Relaxed surfaces of ScBi (P63/mmc)

Miller indices refer to the conventional cell with roughly a = 4.2 Å, c = 6.8 Å. A slab's termination, or an adsorbate's site, needn't be the most stable one. Unless it was free, the lattice is the bulk crystal's, which may come from another functional.

A (10-10) slab (4 Bi and 4 Sc atoms), relaxed in RPBE:
8
Lattice="4.3207 0 0 0 7.1398 0 0 0 21.1363" pbc="T T F"
Bi 0 5.355 7.504
Sc 2.16 3.73 8.836
Sc 2.16 6.98 8.836
Bi 0 1.785 9.691
Bi 2.16 5.355 11.445
Sc 0 0.16 12.3
Sc 0 3.41 12.3
Bi 2.16 1.785 13.632

A (10-10) slab with N added as an adsorbate (8 Bi, 1 N and 8 Sc atoms), relaxed in RPBE with the first 8 atoms held:
17
Lattice="4.3207 7.1398 0 -4.3207 7.1398 0 0 0 21.1363" pbc="T T F"
Bi 0 5.355 6.254
Bi 0 12.495 6.254
Sc -2.16 3.73 7.586
Sc 2.16 3.73 7.586
Sc -2.16 6.98 7.586
Sc 2.16 6.98 7.586
Bi 0 1.785 8.441
Bi 0 8.925 8.441
Bi 2.163 5.344 10.194
Bi -2.158 5.365 10.191
Sc 0.012 7.263 10.997
Sc 0.017 10.584 10.993
Sc -0.005 0.146 11.087
Sc -0.009 3.422 11.086
N 0.002 1.785 12.131
Bi -1.847 8.926 12.816
Bi 1.89 8.911 12.815

A (10-10) slab (8 Bi and 8 Sc atoms), relaxed in RPBE with the first 8 atoms held:
16
Lattice="4.3207 7.1398 0 -4.3207 7.1398 0 0 0 21.1363" pbc="T T F"
Bi 0 5.355 6.254
Bi 0 12.495 6.254
Sc -2.16 3.73 7.586
Sc 2.16 3.73 7.586
Sc -2.16 6.98 7.586
Sc 2.16 6.98 7.586
Bi 0 1.785 8.441
Bi 0 8.925 8.441
Bi -2.16 5.355 10.193
Bi 2.16 5.355 10.193
Sc 0 0.161 11.059
Sc 0 3.409 11.057
Sc 0 7.3 11.057
Sc 0 10.551 11.058
Bi -2.161 8.926 12.383
Bi 2.161 8.926 12.383
